Relaxed structures: F-43m BN(110) on C2/m SrBi2O4(100)

3 cells of BN(110) on 1 of SrBi2O4(100), with [1-1-2] along [010]; the film is strained by −1.9% and −3.5% in the plane and +0.6% along its normal. The learned potential PET-MAD placed the film on the substrate, for up to three pairs of terminations. DFT then relaxed up to 6 Å on each side of the interface, with the rest of the substrate held and the rest of the film rigid, and the same atoms of each slab alone.

The strained slab of F-43m BN(110) alone (33 B and 33 N atoms), relaxed in r2SCAN+rVV10:
66
Lattice="4.3374 0 0 0 6.0357 0 0 0 25.92" pbc="T T F"
N 0.527 0.004 6.516
N 3.418 2.017 6.516
N 1.973 4.028 6.515
B 0.353 1.4 6.742
B 3.244 3.412 6.742
B 1.799 5.424 6.741
B 2.66 1.499 7.775
N 1.227 2.007 7.804
B 1.214 3.511 7.775
N 4.119 4.019 7.804
B 4.106 5.523 7.775
N 2.673 6.03 7.804
B 0.494 1.501 9.122
N 3.385 2 9.109
B 3.385 3.513 9.122
N 1.939 4.012 9.109
B 1.94 5.525 9.122
N 0.493 6.024 9.109
B 2.668 1.506 10.392
N 1.22 2.002 10.392
B 1.223 3.518 10.392
N 4.111 4.014 10.392
B 4.114 5.53 10.392
N 2.665 6.026 10.392
B 0.5 1.506 11.675
N 3.388 2.002 11.676
B 3.391 3.518 11.675
N 1.943 4.014 11.676
B 1.946 5.53 11.675
N 0.497 6.026 11.676
B 2.668 1.506 12.96
N 1.22 2.002 12.96
B 1.223 3.518 12.96
N 4.111 4.014 12.96
B 4.114 5.53 12.96
N 2.665 6.026 12.96
B 0.5 1.506 14.243
N 3.388 2.002 14.244
B 3.391 3.518 14.243
N 1.943 4.014 14.244
B 1.946 5.53 14.243
N 0.497 6.026 14.244
B 2.668 1.506 15.528
N 1.22 2.002 15.528
B 1.223 3.518 15.528
N 4.111 4.014 15.528
B 4.114 5.53 15.528
N 2.665 6.026 15.528
B 0.498 1.504 16.788
N 3.387 2.001 16.808
B 3.389 3.516 16.788
N 1.941 4.013 16.808
B 1.944 5.528 16.788
N 0.495 6.025 16.808
B 2.666 1.502 18.13
N 1.232 2.009 18.109
B 1.22 3.514 18.13
N 4.123 4.021 18.109
B 4.112 5.526 18.13
N 2.678 6.033 18.109
B 0.346 1.396 19.163
B 3.238 3.408 19.163
B 1.792 5.42 19.163
N 0.527 0.004 19.4
N 3.419 2.016 19.4
N 1.973 4.028 19.4
